Relaxed structures from a DFT study of interstitial O in amorphous InGaZnO4 of low density (5.24 g/cm³)

They can include metastable forms and reference structures, such as a clean host or a free molecule. Learned potentials proposed many of the starting structures, and made any amorphous part.

A periodic cell (Ga24In24O97Zn24), relaxed in r2SCAN:
169
Lattice="13.4899 0 0 0 13.4899 0 0 0 13.4899" pbc="T T T"
Ga 0.164 4.134 0.033
In 4.883 2.754 0.134
O 11.602 8.248 0.084
O 6.073 8.13 0.384
O 10.145 11.249 0.354
O 5.601 0.738 0.551
O 9.396 2.742 0.6
Zn 8.274 12.241 0.591
O 7.297 10.619 0.729
In 7.592 1.727 0.833
O 2.953 2.093 0.81
O 7.855 5.65 0.945
Ga 7.829 7.465 0.933
O 0.55 9.186 1.342
In 3.791 0.122 1.538
O 2.535 6.53 1.543
O 8.847 0.243 1.573
O 10.766 4.889 1.587
O 6.254 3.151 1.72
Zn 0.683 6.072 1.693
Ga 12.406 8.47 1.741
Zn 10.809 0.463 1.824
O 0.646 4.05 1.792
Zn 2.389 8.651 1.824
O 3.271 10.451 1.792
Ga 10.067 3.29 2.227
Ga 10.419 11.021 2.223
Ga 7.424 10.072 2.439
O 7.894 8.216 2.588
O 11.365 2.114 2.692
In 1.86 2.658 2.708
O 5.548 6.291 2.73
O 12.783 6.913 2.671
O 11.175 9.406 2.71
In 7.054 4.751 2.752
O 11.411 12.389 2.875
O 2.471 0.681 3.038
Ga 11.385 5.778 3.055
O 5.777 9.833 3.206
O 8.912 10.701 3.229
O 8.65 3.433 3.316
In 3.552 5.812 3.258
Ga 4.188 10.85 3.327
O 4.598 12.664 3.309
Ga 5.5 8.003 3.427
O 3.568 8.004 3.463
O 3.379 3.768 3.575
Zn 9.611 8.636 3.68
Ga 12.236 2.702 4.223
O 10.366 6.847 4.211
O 0.522 2.22 4.255
O 11.932 4.532 4.326
Ga 3.617 0.344 4.438
Zn 11.965 11.832 4.572
O 7.385 5.336 4.742
O 3.355 10.452 4.889
Zn 8.665 3.721 5.165
O 4.431 1.741 5.283
O 5.672 7.972 5.301
Zn 3.369 8.586 5.336
O 3.778 5.597 5.372
O 11.787 1.47 5.53
Ga 3.884 3.541 5.464
Zn 8.806 6.524 5.52
O 0.125 12.215 5.527
O 8.722 8.754 5.563
In 0.381 0.763 5.753
Zn 2.115 11.511 5.901
In 11.674 6.002 6.021
O 11.414 10.625 5.961
O 2.756 13.328 5.995
In 5.753 5.888 6.053
O 9.857 4.969 6.199
Ga 7.047 8.593 6.407
O 5.509 3.881 6.485
O 2.416 3.652 6.608
Ga 10.237 9.366 6.581
O 8.75 2.591 6.704
Zn 2.037 5.662 6.676
O 2.554 7.685 6.742
Zn 10.415 1.433 6.836
O 0.036 5.826 6.794
Zn 4.277 0.789 7.045
O 7.405 6.824 7.044
O 10.991 7.767 7.058
Zn 13.078 10.969 7.092
O 1.449 10.457 7.331
O 6.158 0.72 7.582
O 0.575 1.454 7.631
In 6.81 2.74 7.625
O 6.433 9.558 7.789
Ga 9.765 4.123 7.858
Ga 1.977 2.598 8.034
Ga 1.785 8.8 7.961
O 10.244 0.07 8.143
O 9.599 10.114 8.146
O 10.987 2.772 8.411
Zn 10.563 11.773 8.361
O 3.458 1.642 8.582
O 8.05 4.308 8.641
Zn 13.373 6.416 8.593
O 10.774 5.523 8.664
O 2.098 5.718 8.722
O 5.168 6.71 8.715
O 0.228 8.312 8.776
O 12.328 11.182 8.841
Zn 10.451 7.44 8.912
Zn 12.88 2.227 8.964
Ga 6.866 0.072 9.133
In 7.176 6.214 9.105
Zn 5.107 8.838 9.057
In 7.946 9.74 9.341
Ga 3.482 6.664 9.38
O 3.134 8.584 9.416
O 1.067 3.13 9.541
O 7.67 11.968 9.501
O 5.849 3.096 9.562
O 8.639 7.618 9.625
O 8.104 1.349 9.737
In 10.214 1.244 9.896
Ga 4.58 1.869 10.011
In 12.704 9.655 10.095
O 5.396 0.207 10.296
Zn 11.186 4.605 10.265
O 12.978 5.623 10.376
O 12.195 1.314 10.544
O 6.362 8.953 10.483
In 7.723 3.251 10.624
In 1.419 4.846 10.581
O 11.123 8.336 10.662
O 9.873 3.233 11.025
O 7.527 5.44 11.112
Ga 8.498 12.215 11.12
O 2.868 6.375 11.165
Zn 2.196 8.427 11.236
O 10.185 12.888 11.168
Zn 8.971 6.831 11.408
O 8.683 10.369 11.405
O 0.325 8.551 11.544
O 3.898 2.031 11.721
O 10.571 5.814 11.878
In 12.379 7.006 11.976
O 12.115 10.746 12.05
O 1.642 10.909 12.207
O 5.223 10.964 12.223
Ga 12.582 1.428 12.296
In 5.424 13.033 12.255
O 0.912 0.938 12.398
O 1.583 3.801 12.386
In 6.804 9.605 12.387
Zn 1.544 12.707 12.371
O 7.537 13.032 12.428
Ga 2.28 2.136 12.538
In 10.302 9.433 12.456
O 6.862 2.979 12.563
Ga 11.206 12.26 12.58
O 12.261 3.137 12.915
In 6.544 5.11 12.903
O 5.642 7.129 12.875
O 8.611 8.111 12.885
In 10.348 4.108 12.969
O 3.002 8.54 13.036
Zn 0.23 9.848 13.046
O 4.535 4.727 13.204
In 3.562 6.532 13.178
In 3.486 10.571 13.219
O 3.391 12.791 13.186
O 0.054 5.935 13.312
O 11.824 0.221 13.479

A periodic cell (Ga24In24O97Zn24), relaxed in HSE06:
169
Lattice="13.4899 0 0 0 13.4899 0 0 0 13.4899" pbc="T T T"
Ga 0.157 4.118 0.022
In 4.886 2.769 0.112
O 11.612 8.26 0.076
O 6.095 8.125 0.333
O 10.147 11.254 0.365
O 5.604 0.759 0.533
O 9.369 2.774 0.594
Zn 8.273 12.256 0.593
O 7.316 10.619 0.744
O 2.965 2.108 0.801
In 7.58 1.754 0.857
O 7.824 5.662 0.931
Ga 7.839 7.474 0.911
O 0.54 9.198 1.344
In 3.812 0.152 1.533
O 2.54 6.515 1.539
O 8.834 0.27 1.567
O 10.752 4.894 1.598
O 6.236 3.161 1.721
Zn 0.686 6.051 1.675
Ga 12.408 8.468 1.738
Zn 10.808 0.455 1.838
O 0.656 4.027 1.772
Zn 2.376 8.653 1.82
O 3.277 10.44 1.796
Ga 10.049 3.297 2.218
Ga 10.414 11.014 2.227
Ga 7.433 10.059 2.446
O 7.937 8.22 2.557
O 11.337 2.12 2.695
In 1.857 2.654 2.713
In 7.057 4.76 2.725
O 12.79 6.908 2.651
O 11.178 9.404 2.706
O 5.545 6.296 2.751
O 11.408 12.375 2.884
O 2.513 0.704 3.037
Ga 11.399 5.777 3.054
In 3.552 5.804 3.249
O 5.776 9.82 3.189
O 8.911 10.703 3.235
O 8.629 3.426 3.3
Ga 4.196 10.857 3.319
O 4.609 12.667 3.286
Ga 5.462 8.008 3.438
O 3.545 7.985 3.465
O 3.345 3.779 3.585
Zn 9.621 8.621 3.674
O 0.496 2.184 4.23
Ga 12.223 2.707 4.209
O 10.399 6.844 4.223
O 11.944 4.534 4.324
Ga 3.653 0.349 4.436
Zn 11.985 11.793 4.569
O 7.413 5.349 4.702
O 3.352 10.445 4.866
Zn 8.661 3.723 5.151
O 4.438 1.755 5.287
O 5.684 7.968 5.294
Zn 3.324 8.586 5.324
O 3.801 5.597 5.354
O 11.759 1.497 5.53
Ga 3.886 3.546 5.466
Zn 8.821 6.527 5.529
O 0.131 12.229 5.535
O 8.723 8.728 5.575
In 0.305 0.77 5.748
Zn 2.145 11.514 5.918
In 5.781 5.873 5.97
In 11.671 6.001 6.016
O 11.43 10.593 5.962
O 2.852 13.287 5.995
O 9.864 4.962 6.198
Ga 7.043 8.574 6.416
O 5.527 3.893 6.468
O 2.429 3.666 6.614
Ga 10.238 9.355 6.587
O 8.726 2.597 6.694
Zn 2.031 5.667 6.694
O 2.533 7.688 6.742
Zn 10.378 1.433 6.839
O 0.018 5.83 6.797
Zn 4.298 0.76 7.048
O 7.368 6.797 7.04
O 10.978 7.753 7.06
Zn 13.094 10.954 7.1
O 1.465 10.451 7.331
O 6.178 0.728 7.599
O 0.59 1.446 7.607
In 6.797 2.748 7.619
O 6.441 9.541 7.794
Ga 9.756 4.117 7.857
Ga 1.985 2.591 8.02
Ga 1.793 8.801 7.978
O 9.588 10.116 8.137
O 10.255 0.07 8.152
O 10.976 2.768 8.408
Zn 10.57 11.769 8.36
O 3.466 1.645 8.575
O 8.042 4.293 8.641
Zn 13.381 6.435 8.593
O 10.737 5.516 8.675
O 2.106 5.734 8.741
O 5.179 6.737 8.85
O 0.224 8.33 8.775
O 12.328 11.164 8.844
Zn 10.421 7.43 8.91
Zn 12.886 2.207 8.951
In 7.176 6.19 9.098
Zn 5.121 8.833 9.095
Ga 6.875 0.08 9.151
In 7.945 9.755 9.339
Ga 3.477 6.672 9.431
O 3.123 8.586 9.434
O 1.06 3.147 9.501
O 7.684 11.978 9.501
O 5.863 3.071 9.561
O 8.607 7.617 9.616
O 8.117 1.334 9.78
In 10.22 1.247 9.896
Ga 4.58 1.861 10.008
In 12.684 9.642 10.097
O 5.395 0.203 10.307
Zn 11.174 4.616 10.269
O 12.976 5.632 10.375
O 12.194 1.324 10.545
O 6.372 9.046 10.505
In 7.726 3.24 10.629
In 1.402 4.84 10.569
O 11.115 8.328 10.665
O 9.869 3.233 11.027
O 7.534 5.428 11.104
Ga 8.51 12.219 11.117
O 2.831 6.37 11.194
O 10.186 12.905 11.185
Zn 2.182 8.438 11.259
Zn 8.971 6.831 11.401
O 8.706 10.378 11.407
O 0.305 8.553 11.542
O 3.892 2.049 11.71
O 10.573 5.806 11.89
In 12.372 7.004 11.98
O 12.1 10.747 12.047
O 1.655 10.906 12.223
Ga 12.591 1.415 12.293
O 5.218 10.976 12.277
In 5.427 13.029 12.261
O 0.921 0.938 12.386
O 1.556 3.785 12.358
In 6.823 9.651 12.4
Zn 1.575 12.71 12.369
O 7.526 12.998 12.422
Ga 2.283 2.139 12.538
In 10.309 9.435 12.456
O 6.858 2.996 12.565
Ga 11.199 12.259 12.587
O 12.255 3.116 12.924
In 6.54 5.121 12.877
O 5.636 7.128 12.885
O 8.636 8.114 12.877
In 10.357 4.093 12.959
O 3.006 8.54 13.048
Zn 0.219 9.856 13.041
O 4.543 4.739 13.193
In 3.566 6.536 13.18
In 3.482 10.571 13.238
O 3.401 12.797 13.206
O 0.023 5.913 13.31
O 11.838 0.21 13.477

A periodic cell (Ga24In24O97Zn24, charge -1, net moment 1 μB), relaxed in r2SCAN:
169
Lattice="13.4899 0 0 0 13.4899 0 0 0 13.4899" pbc="T T T"
Ga 0.107 4.126 0.05
In 4.932 2.825 0.123
O 11.536 8.25 0.105
O 10.169 11.23 0.354
O 5.608 0.746 0.484
O 9.413 2.689 0.579
Zn 8.268 12.158 0.58
O 7.38 10.489 0.69
In 7.608 1.666 0.806
O 3 2.141 0.805
O 7.818 5.608 0.947
Ga 7.75 7.437 1.043
O 5.961 8.042 1.196
O 0.532 9.172 1.322
In 3.832 0.167 1.522
O 8.871 0.18 1.526
O 2.559 6.532 1.49
O 10.741 4.855 1.609
Zn 0.716 6.102 1.623
Ga 12.391 8.46 1.743
Zn 10.826 0.422 1.8
O 6.261 2.999 1.778
O 0.627 4.057 1.796
Zn 2.371 8.685 1.85
O 3.251 10.501 1.842
Ga 10.105 3.214 2.209
Ga 10.427 11.025 2.23
Ga 7.478 10.019 2.441
O 12.803 6.892 2.635
O 8.125 8.216 2.648
O 11.438 2.068 2.652
In 1.843 2.65 2.692
In 7.107 4.615 2.714
O 11.229 9.436 2.758
O 11.457 12.377 2.864
O 2.468 0.676 3
Ga 11.436 5.731 3.054
Ga 5.477 7.996 3.114
In 3.471 5.795 3.246
O 5.556 6.06 3.166
O 5.835 9.885 3.238
O 8.913 10.79 3.215
O 8.684 3.24 3.297
Ga 4.251 10.876 3.343
O 4.614 12.706 3.31
O 3.575 8.005 3.378
O 3.335 3.751 3.591
Zn 9.721 8.614 3.73
Ga 12.261 2.65 4.217
O 0.549 2.186 4.273
O 11.972 4.479 4.316
O 10.51 6.834 4.266
Ga 3.59 0.353 4.427
O 7.646 5.289 4.635
Zn 11.973 11.8 4.566
O 3.416 10.443 4.9
Zn 8.796 3.684 5.123
O 5.666 8.008 5.136
O 4.376 1.743 5.308
Zn 3.567 8.549 5.321
O 3.7 5.625 5.366
O 11.799 1.426 5.525
Ga 3.854 3.562 5.467
O 0.129 12.186 5.524
In 5.828 5.873 5.579
Zn 8.892 6.53 5.559
O 8.748 8.728 5.569
In 0.411 0.727 5.773
Zn 2.131 11.466 5.876
In 11.729 6.012 6.005
O 11.421 10.601 5.965
O 2.713 13.319 5.974
O 9.939 4.943 6.206
O 5.566 3.928 6.303
Ga 7.004 8.565 6.314
Ga 10.233 9.363 6.607
O 8.769 2.57 6.682
O 2.445 3.683 6.674
Zn 2.093 5.726 6.697
O 2.598 7.754 6.733
Zn 10.427 1.417 6.834
O 0.074 5.854 6.806
O 7.319 6.774 6.913
Zn 4.236 0.794 7.053
O 10.974 7.752 7.08
Zn 13.078 10.97 7.104
O 1.457 10.504 7.366
In 6.788 2.774 7.53
O 6.131 0.748 7.589
O 0.564 1.475 7.639
O 6.422 9.521 7.721
Ga 9.774 4.106 7.855
Ga 1.796 8.833 7.959
Ga 1.962 2.614 8.063
O 10.225 0.071 8.153
O 9.586 10.125 8.158
O 10.988 2.758 8.414
Zn 10.547 11.78 8.386
O 3.421 1.616 8.61
O 8.033 4.288 8.576
Zn 13.404 6.445 8.607
O 10.704 5.518 8.71
O 2.075 5.768 8.764
O 0.215 8.347 8.756
O 12.312 11.186 8.847
O 5.156 6.771 8.873
Zn 10.403 7.432 8.92
Zn 12.868 2.241 8.978
In 7.146 6.189 8.97
Zn 5.086 8.834 9.014
Ga 6.855 0.107 9.142
In 7.9 9.763 9.314
O 3.092 8.611 9.445
O 5.833 3.106 9.492
Ga 3.463 6.695 9.453
O 7.648 11.993 9.497
O 1.048 3.16 9.562
O 8.559 7.631 9.572
O 8.094 1.359 9.762
In 10.197 1.24 9.909
Ga 4.572 1.896 10.008
In 12.652 9.643 10.095
O 5.383 0.235 10.321
Zn 11.161 4.614 10.292
O 12.948 5.643 10.38
O 6.281 9.139 10.446
O 12.186 1.3 10.547
In 7.695 3.271 10.588
In 1.395 4.876 10.622
O 11.064 8.322 10.671
O 9.852 3.238 11.02
O 7.525 5.443 11.008
Ga 8.479 12.16 11.128
O 2.855 6.39 11.231
O 10.163 12.863 11.155
Zn 2.159 8.446 11.254
Zn 8.911 6.862 11.365
O 8.653 10.324 11.395
O 0.284 8.546 11.548
O 3.9 2.203 11.7
O 10.502 5.835 11.893
In 12.317 7.017 11.981
O 12.08 10.713 12.027
Ga 12.571 1.436 12.297
O 1.581 10.959 12.252
In 5.443 12.978 12.252
O 0.915 0.998 12.415
O 1.541 3.825 12.415
O 5.218 10.924 12.373
Zn 1.51 12.757 12.398
O 7.547 13.017 12.435
In 6.665 9.398 12.454
In 10.208 9.415 12.492
Ga 2.296 2.186 12.552
O 6.863 3.074 12.556
O 5.731 7.31 12.609
Ga 11.198 12.239 12.555
In 6.549 5.256 12.803
O 12.209 3.136 12.915
O 8.473 8.061 12.923
In 10.286 4.122 12.971
O 2.966 8.607 13.043
Zn 0.177 9.859 13.04
In 3.722 6.685 13.183
O 3.376 12.844 13.164
O 13.441 5.919 13.315
In 3.418 10.632 13.273
O 4.634 4.862 13.444
O 11.844 0.188 13.455

A periodic cell (Ga24In24O97Zn24, charge -1, net moment 1 μB), relaxed in HSE06:
169
Lattice="13.4899 0 0 0 13.4899 0 0 0 13.4899" pbc="T T T"
Ga 0.107 4.115 0.034
In 4.936 2.835 0.093
O 11.541 8.257 0.096
O 10.165 11.228 0.356
O 5.616 0.762 0.465
O 9.382 2.723 0.579
Zn 8.262 12.163 0.581
O 7.372 10.486 0.689
In 7.596 1.69 0.831
O 3.014 2.158 0.791
O 7.793 5.625 0.95
Ga 7.73 7.452 1.032
O 5.944 8.022 1.203
O 0.52 9.176 1.331
In 3.857 0.196 1.517
O 8.859 0.204 1.512
O 2.565 6.515 1.5
O 10.737 4.851 1.62
Zn 0.718 6.083 1.609
Ga 12.385 8.455 1.741
Zn 10.822 0.411 1.813
O 6.245 3.024 1.76
O 0.641 4.036 1.772
Zn 2.361 8.689 1.863
O 3.254 10.49 1.85
Ga 10.081 3.222 2.208
Ga 10.415 11.015 2.231
Ga 7.471 10.017 2.438
O 12.803 6.884 2.619
O 8.139 8.229 2.625
O 11.396 2.068 2.669
In 1.845 2.655 2.697
In 7.097 4.628 2.706
O 11.212 9.424 2.749
O 11.455 12.356 2.865
O 2.509 0.708 2.99
Ga 11.449 5.72 3.056
Ga 5.464 7.995 3.106
O 5.549 6.056 3.17
O 5.832 9.881 3.236
O 8.889 10.825 3.192
O 8.658 3.252 3.29
In 3.475 5.798 3.258
Ga 4.259 10.882 3.342
O 4.617 12.712 3.292
O 3.569 7.992 3.382
O 3.303 3.769 3.609
Zn 9.721 8.577 3.72
O 0.528 2.148 4.243
Ga 12.25 2.646 4.212
O 11.985 4.474 4.319
O 10.525 6.815 4.271
Ga 3.615 0.364 4.421
O 7.637 5.297 4.625
Zn 11.992 11.773 4.563
O 3.422 10.445 4.892
Zn 8.768 3.686 5.122
O 5.675 8.003 5.129
O 4.386 1.754 5.31
Zn 3.571 8.553 5.319
O 3.712 5.627 5.369
O 11.789 1.443 5.536
Ga 3.857 3.567 5.474
O 0.131 12.199 5.531
In 5.83 5.873 5.568
Zn 8.891 6.519 5.567
O 8.752 8.713 5.569
In 0.374 0.732 5.769
Zn 2.156 11.473 5.891
In 11.723 6.005 6.006
O 11.437 10.576 5.964
O 2.758 13.309 5.963
O 9.941 4.932 6.206
O 5.571 3.936 6.306
Ga 7.005 8.555 6.311
Ga 10.236 9.353 6.604
O 8.744 2.576 6.683
O 2.451 3.686 6.677
Zn 2.09 5.734 6.701
O 2.598 7.767 6.737
Zn 10.402 1.418 6.839
O 0.06 5.868 6.801
O 7.302 6.766 6.915
Zn 4.247 0.775 7.052
O 10.965 7.74 7.079
Zn 13.094 10.961 7.11
O 1.475 10.51 7.374
In 6.774 2.78 7.533
O 6.142 0.755 7.604
O 0.577 1.465 7.624
O 6.432 9.508 7.718
Ga 9.761 4.1 7.856
Ga 1.81 8.842 7.97
Ga 1.968 2.608 8.055
O 9.577 10.127 8.14
O 10.234 0.071 8.163
O 10.976 2.756 8.415
Zn 10.554 11.774 8.382
O 3.427 1.618 8.605
O 8.021 4.286 8.581
Zn 13.421 6.467 8.602
O 10.676 5.511 8.713
O 2.087 5.781 8.773
O 0.226 8.367 8.762
O 12.311 11.164 8.85
O 5.17 6.778 8.939
Zn 10.384 7.423 8.917
Zn 12.872 2.219 8.967
In 7.15 6.185 8.971
Zn 5.101 8.84 9.038
Ga 6.863 0.113 9.155
In 7.905 9.772 9.303
O 5.845 3.082 9.495
O 1.039 3.179 9.529
Ga 3.466 6.704 9.476
O 3.097 8.613 9.456
O 7.663 12 9.491
O 8.544 7.629 9.574
O 8.102 1.355 9.792
In 10.198 1.243 9.909
Ga 4.574 1.883 10.005
In 12.643 9.634 10.101
O 5.385 0.225 10.33
Zn 11.153 4.629 10.293
O 12.954 5.656 10.376
O 12.179 1.309 10.549
O 6.298 9.198 10.452
In 7.696 3.269 10.592
In 1.388 4.877 10.604
O 11.067 8.315 10.674
O 9.848 3.243 11.023
O 7.518 5.443 11.013
Ga 8.489 12.155 11.121
O 2.844 6.389 11.243
O 10.161 12.877 11.171
Zn 2.153 8.445 11.27
Zn 8.91 6.857 11.371
O 8.681 10.324 11.383
O 0.274 8.548 11.549
O 3.893 2.204 11.688
O 10.508 5.825 11.906
In 12.317 7.016 11.983
O 12.071 10.714 12.028
Ga 12.582 1.42 12.294
O 1.6 10.956 12.276
In 5.446 12.964 12.254
O 0.927 0.995 12.402
O 1.521 3.815 12.381
In 6.682 9.429 12.447
O 5.206 10.921 12.393
Zn 1.55 12.759 12.403
O 7.534 12.975 12.424
Ga 2.298 2.193 12.548
In 10.214 9.415 12.491
O 6.86 3.085 12.551
O 5.736 7.328 12.633
Ga 11.191 12.235 12.56
In 6.558 5.253 12.803
O 12.212 3.114 12.923
O 8.471 8.071 12.919
In 10.306 4.103 12.964
Zn 0.177 9.864 13.04
O 2.972 8.599 13.053
In 3.72 6.685 13.193
O 3.397 12.839 13.189
O 13.424 5.904 13.311
In 3.422 10.621 13.294
O 4.638 4.868 13.389
O 11.857 0.176 13.451

A periodic cell (Ga24In24O97Zn24, charge -1, net moment 1 μB), relaxed in r2SCAN:
169
Lattice="13.4899 0 0 0 13.4899 0 0 0 13.4899" pbc="T T T"
In 4.968 2.853 0.078
Ga 0.075 4.144 0.057
O 11.63 8.362 0.154
O 10.127 11.206 0.318
O 5.614 0.747 0.453
O 7.242 10.464 0.626
Zn 8.202 12.117 0.556
O 9.463 2.57 0.663
O 3.031 2.165 0.816
In 7.588 1.678 0.858
O 8.02 5.489 0.969
Ga 8.556 7.233 1.153
O 0.597 9.154 1.322
In 3.853 0.199 1.517
O 2.552 6.551 1.497
O 8.768 0.106 1.571
O 10.828 4.774 1.556
Zn 0.709 6.083 1.701
Zn 10.722 0.461 1.799
O 6.224 3.003 1.818
O 0.636 4.046 1.791
O 3.305 10.408 1.776
O 10.213 7.498 1.945
Ga 12.457 8.517 1.864
Zn 2.424 8.629 1.854
Ga 10.48 11.013 2.161
Ga 10.109 3.236 2.274
Ga 7.384 9.893 2.323
O 7.471 8.022 2.457
O 11.397 2.049 2.719
In 1.839 2.647 2.703
O 12.837 6.93 2.735
In 7.053 4.643 2.752
O 5.528 6.103 2.76
Ga 11.293 5.913 2.92
O 11.314 12.434 2.889
O 2.46 0.672 2.991
O 11.569 9.703 2.956
O 8.995 10.346 3.028
In 3.534 5.787 3.233
O 5.801 9.836 3.237
O 8.68 3.374 3.348
Ga 5.66 7.897 3.314
Ga 4.224 10.828 3.31
O 4.583 12.664 3.284
O 3.681 7.963 3.398
O 3.325 3.757 3.599
Zn 9.873 8.663 3.687
Ga 12.236 2.753 4.221
O 11.854 4.575 4.221
O 0.509 2.213 4.269
O 10.424 6.879 4.344
Ga 3.576 0.318 4.419
Zn 12.038 11.555 4.417
O 7.445 5.324 4.733
O 3.349 10.407 4.852
Zn 8.7 3.729 5.191
O 5.703 7.924 5.233
O 4.381 1.718 5.278
Zn 3.479 8.523 5.276
O 3.772 5.58 5.374
Ga 3.862 3.526 5.465
O 0.102 12.166 5.459
O 11.767 1.584 5.583
Zn 8.823 6.528 5.574
O 8.733 8.745 5.557
In 0.279 0.724 5.736
In 11.707 5.973 5.947
O 11.412 10.538 5.943
Zn 2.098 11.459 5.857
In 5.771 5.855 6.001
O 2.752 13.271 5.981
O 9.887 4.961 6.249
Ga 7.041 8.582 6.357
O 5.517 3.851 6.452
O 2.408 3.64 6.628
Ga 10.227 9.323 6.619
O 8.737 2.598 6.736
Zn 2.045 5.656 6.668
O 2.532 7.681 6.666
O 0.03 5.788 6.8
Zn 10.391 1.443 6.867
Zn 4.249 0.765 7.035
O 7.395 6.821 7.037
O 10.993 7.721 7.085
Zn 13.041 10.942 7.058
O 1.408 10.434 7.306
O 6.125 0.719 7.609
O 0.542 1.408 7.624
In 6.797 2.739 7.651
O 6.404 9.546 7.736
Ga 9.752 4.124 7.911
Ga 1.755 8.766 7.903
Ga 1.939 2.563 8.025
O 10.212 0.065 8.161
O 9.568 10.108 8.158
Zn 10.529 11.769 8.394
O 10.958 2.756 8.472
O 3.423 1.611 8.583
Zn 13.346 6.371 8.602
O 5.134 6.669 8.639
O 8.021 4.319 8.668
O 2.071 5.71 8.723
O 10.751 5.486 8.765
O 0.22 8.275 8.775
O 12.297 11.147 8.819
Zn 10.442 7.393 8.914
Zn 12.852 2.179 8.977
Zn 5.061 8.808 8.967
In 7.141 6.24 9.099
Ga 6.829 0.077 9.168
In 7.89 9.707 9.329
Ga 3.478 6.633 9.369
O 3.103 8.555 9.358
O 1.032 3.118 9.531
O 7.602 11.945 9.498
O 5.81 3.098 9.569
O 8.641 7.616 9.61
O 8.051 1.375 9.754
In 10.155 1.231 9.929
Ga 4.536 1.871 10.015
In 12.673 9.624 10.08
O 5.352 0.211 10.331
Zn 11.184 4.554 10.347
O 12.979 5.605 10.409
O 6.308 8.83 10.409
O 12.158 1.26 10.559
In 1.431 4.827 10.588
In 7.655 3.292 10.674
O 11.102 8.291 10.698
O 9.816 3.217 11.07
O 7.492 5.498 11.102
Ga 8.448 12.1 11.118
O 10.134 12.803 11.117
O 2.911 6.365 11.165
Zn 2.154 8.355 11.173
Zn 8.996 6.817 11.374
O 8.595 10.26 11.381
O 0.292 8.532 11.54
O 3.868 2.186 11.701
O 10.547 5.789 11.948
In 12.351 6.985 11.992
O 12.068 10.702 12.015
O 5.197 10.846 12.22
In 5.432 12.92 12.249
Ga 12.559 1.433 12.307
O 1.543 10.982 12.266
O 1.516 3.842 12.416
In 6.625 9.252 12.426
In 10.228 9.414 12.433
O 7.531 12.974 12.412
O 0.904 1.012 12.473
Ga 11.183 12.236 12.531
Zn 1.508 12.775 12.453
Ga 2.286 2.213 12.588
O 6.924 3.123 12.649
O 12.202 3.144 12.881
O 8.61 8.017 12.948
O 2.943 8.591 12.941
In 10.234 4.063 13.024
In 6.569 5.461 12.951
Zn 0.199 9.82 13.047
O 5.755 7.434 13.136
In 3.74 6.702 13.179
In 3.414 10.597 13.204
O 3.395 12.805 13.184
O 4.63 4.859 13.287
O 11.789 0.187 13.447
O 13.421 5.944 13.389
